Relaxed structures: Fm-3m Pt(110) on P6/mmm YSi2(11-20)

5 cells of Pt(110) on 2 of YSi2(11-20), with [001] along [0001]; the film is strained by +1.2% and +1.0% in the plane and −1.1% along its normal. The learned potential PET-MAD placed the film on the substrate, for up to three pairs of terminations. DFT then relaxed up to 6 Å on each side of the interface, with the rest of the substrate held and the rest of the film rigid, and the same atoms of each slab alone.

The interface (45 Pt, 24 Si and 12 Y atoms), relaxed in r2SCAN+rVV10:
81
Lattice="3.9753 0 0 0 14.0875 0 0 0 38.4" pbc="T T F"
Si 1.987 1.231 7.638
Si 1.985 5.827 7.641
Si 1.987 8.275 7.638
Si 1.985 12.871 7.641
Y 3.971 3.533 7.906
Y 3.971 10.577 7.906
Y 3.972 0.005 9.696
Si 1.985 2.324 9.721
Si 1.983 4.73 9.725
Y 3.972 7.049 9.696
Si 1.985 9.368 9.721
Si 1.983 11.773 9.725
Si 1.986 1.167 11.74
Si 1.991 5.884 11.743
Si 1.986 8.21 11.74
Si 1.991 12.928 11.743
Y 3.973 3.525 11.752
Y 3.973 10.569 11.752
Y 0 0.012 13.727
Si 1.987 9.386 13.744
Si 1.985 11.713 13.707
Si 1.986 2.369 13.763
Si 1.986 4.721 13.84
Y 0 6.998 13.765
Si 1.987 8.165 15.707
Y 3.974 10.553 15.659
Si 1.987 12.903 15.675
Si 1.986 1.288 15.825
Si 1.986 5.626 16.049
Y 3.974 3.412 16.862
Y 3.974 7.255 17.526
Y 3.974 13.856 17.483
Si 1.986 5.064 18.548
Pt 3.974 10.582 18.547
Si 1.985 2.652 19.049
Si 1.986 9.177 19.091
Si 1.986 11.974 19.113
Pt 3.973 1.64 19.536
Pt 3.973 5.288 19.738
Pt 3.973 8.137 20.099
Pt 3.973 13.05 20.075
Pt 1.985 3.68 21.154
Pt 1.985 0.782 21.257
Pt 1.985 6.504 21.323
Pt 1.985 9.345 21.448
Pt 1.985 12.013 21.48
Pt 3.973 2.265 22.603
Pt 3.973 5.037 22.653
Pt 3.973 7.824 22.811
Pt 3.973 10.677 22.765
Pt 3.973 13.555 22.787
Pt 1.985 3.627 24.014
Pt 1.985 0.86 24.075
Pt 1.985 6.414 24.113
Pt 1.985 9.26 24.139
Pt 1.985 12.095 24.15
Pt 3.972 2.218 25.489
Pt 3.972 5.035 25.489
Pt 3.972 7.853 25.489
Pt 3.972 10.67 25.489
Pt 3.972 13.488 25.489
Pt 1.986 0.809 26.835
Pt 1.986 3.626 26.835
Pt 1.986 6.444 26.835
Pt 1.986 9.261 26.835
Pt 1.986 12.079 26.835
Pt 3.975 2.218 28.193
Pt 3.975 5.035 28.193
Pt 3.975 7.853 28.193
Pt 3.975 10.67 28.193
Pt 3.975 13.488 28.193
Pt 1.991 0.807 29.698
Pt 1.991 3.625 29.698
Pt 1.991 6.442 29.698
Pt 1.991 9.26 29.698
Pt 1.991 12.077 29.698
Pt 0.006 2.215 30.834
Pt 0.006 5.032 30.834
Pt 0.006 7.85 30.834
Pt 0.006 10.667 30.834
Pt 0.006 13.485 30.834

The slab of P6/mmm YSi2(11-20) alone (24 Si and 12 Y atoms), relaxed in r2SCAN+rVV10:
36
Lattice="3.9753 0 0 0 14.0875 0 0 0 24" pbc="T T F"
Si 1.987 1.231 6.899
Si 1.985 5.827 6.903
Si 1.987 8.275 6.899
Si 1.985 12.871 6.903
Y 3.971 3.533 7.168
Y 3.971 10.577 7.168
Y 3.972 0.005 8.957
Si 1.985 2.324 8.983
Si 1.983 4.73 8.986
Y 3.972 7.049 8.957
Si 1.985 9.368 8.983
Si 1.983 11.773 8.986
Si 1.986 1.167 11.001
Y 3.973 3.525 11.013
Si 1.991 5.884 11.004
Si 1.986 8.21 11.001
Y 3.973 10.569 11.013
Si 1.991 12.928 11.004
Y 0 0.002 12.997
Si 1.988 2.364 13.002
Si 1.985 4.682 13.003
Y 0 7.046 12.997
Si 1.988 9.408 13.002
Si 1.985 11.726 13.003
Si 1.986 1.197 15.02
Y 3.975 3.525 15.003
Si 1.988 5.852 15.02
Si 1.986 8.241 15.02
Y 3.975 10.568 15.003
Si 1.988 12.896 15.02
Y 3.975 0.004 16.844
Y 0 7.048 16.844
Si 1.988 2.316 17.105
Si 1.987 4.736 17.105
Si 1.988 9.36 17.105
Si 1.987 11.78 17.105

The strained slab of Fm-3m Pt(110) alone (45 Pt atoms), relaxed in r2SCAN+rVV10:
45
Lattice="3.9753 0 0 0 14.0875 0 0 0 24" pbc="T T F"
Pt 0.006 2.134 6.68
Pt 0.006 4.951 6.68
Pt 0.006 7.768 6.68
Pt 0.006 10.586 6.68
Pt 0.006 13.404 6.68
Pt 1.992 0.724 7.802
Pt 1.992 3.541 7.802
Pt 1.992 6.358 7.802
Pt 1.992 9.176 7.801
Pt 1.992 11.994 7.802
Pt 3.975 2.13 9.312
Pt 3.974 4.947 9.312
Pt 3.974 7.765 9.312
Pt 3.974 10.582 9.312
Pt 3.974 13.399 9.312
Pt 1.985 0.72 10.625
Pt 1.985 3.538 10.625
Pt 1.985 6.355 10.625
Pt 1.985 9.173 10.625
Pt 1.985 11.99 10.625
Pt 3.972 2.129 12.008
Pt 3.972 4.947 12.008
Pt 3.972 7.764 12.008
Pt 3.972 10.582 12.008
Pt 3.972 13.399 12.008
Pt 1.985 0.721 13.354
Pt 1.985 3.538 13.354
Pt 1.985 6.356 13.354
Pt 1.985 9.173 13.354
Pt 1.985 11.991 13.354
Pt 3.975 2.13 14.711
Pt 3.975 4.947 14.711
Pt 3.975 7.764 14.711
Pt 3.975 10.582 14.711
Pt 3.975 13.399 14.711
Pt 1.991 0.719 16.216
Pt 1.991 3.537 16.216
Pt 1.991 6.354 16.216
Pt 1.991 9.172 16.216
Pt 1.991 11.989 16.216
Pt 0.006 2.126 17.353
Pt 0.006 4.944 17.353
Pt 0.006 7.761 17.353
Pt 0.006 10.579 17.353
Pt 0.006 13.396 17.353
